Relaxed crystal structures

ScMnSi (P-62m), no spin, relaxed in r2SCAN:
{"group": "P-62m", "cell": {"a": 6.726, "c": 3.365}, "sites": [["Sc", "3f", 0.3932, 0, 0], ["Mn", "3g", 0.7447, 0, 0.5], ["Si", "1a", 0, 0, 0], ["Si", "2d", "1/3", "2/3", 0.5]]}

ScBeSi (P-62m), relaxed in r2SCAN:
{"group": "P-62m", "cell": {"a": 6.292, "c": 3.869}, "sites": [["Sc", "3f", 0.418, 0, 0], ["Be", "3g", 0.7657, 0, 0.5], ["Si", "1a", 0, 0, 0], ["Si", "2d", "1/3", "2/3", 0.5]]}

ScBeAl (P-62m), no spin, relaxed in r2SCAN:
{"group": "P-62m", "cell": {"a": 6.356, "c": 4.164}, "sites": [["Sc", "3f", 0.4499, 0, 0], ["Be", "3g", 0.773, 0, 0.5], ["Al", "1a", 0, 0, 0], ["Al", "2d", "1/3", "2/3", 0.5]]}

Sc3CoAl3Si2 (P-62m), relaxed in r2SCAN:
{"group": "P-62m", "cell": {"a": 6.556, "c": 3.966}, "sites": [["Sc", "3f", 0.4062, 0, 0], ["Al", "3g", 0.7648, 0, 0.5], ["Co", "1a", 0, 0, 0], ["Si", "2d", "1/3", "2/3", 0.5]]}

Sc3FeAl3Si2 (P-62m), relaxed in r2SCAN:
{"group": "P-62m", "cell": {"a": 6.582, "c": 3.99}, "sites": [["Sc", "3f", 0.4139, 0, 0], ["Al", "3g", 0.7647, 0, 0.5], ["Fe", "1a", 0, 0, 0], ["Si", "2d", "1/3", "2/3", 0.5]]}

Sc3FeAl3Si2 (P-62m), no spin, relaxed in r2SCAN:
{"group": "P-62m", "cell": {"a": 6.563, "c": 3.986}, "sites": [["Sc", "3f", 0.4105, 0, 0], ["Al", "3g", 0.7666, 0, 0.5], ["Fe", "1a", 0, 0, 0], ["Si", "2d", "1/3", "2/3", 0.5]]}

Sc3BeAl3Si2 (P-62m), relaxed in r2SCAN:
{"group": "P-62m", "cell": {"a": 6.67, "c": 3.841}, "sites": [["Sc", "3f", 0.3966, 0, 0], ["Al", "3g", 0.7592, 0, 0.5], ["Be", "1a", 0, 0, 0], ["Si", "2d", "1/3", "2/3", 0.5]]}

LiSc3Al3Si2 (P-62m), relaxed in r2SCAN:
{"group": "P-62m", "cell": {"a": 6.657, "c": 3.998}, "sites": [["Sc", "3f", 0.4122, 0, 0], ["Al", "3g", 0.7521, 0, 0.5], ["Li", "1a", 0, 0, 0], ["Si", "2d", "1/3", "2/3", 0.5]]}
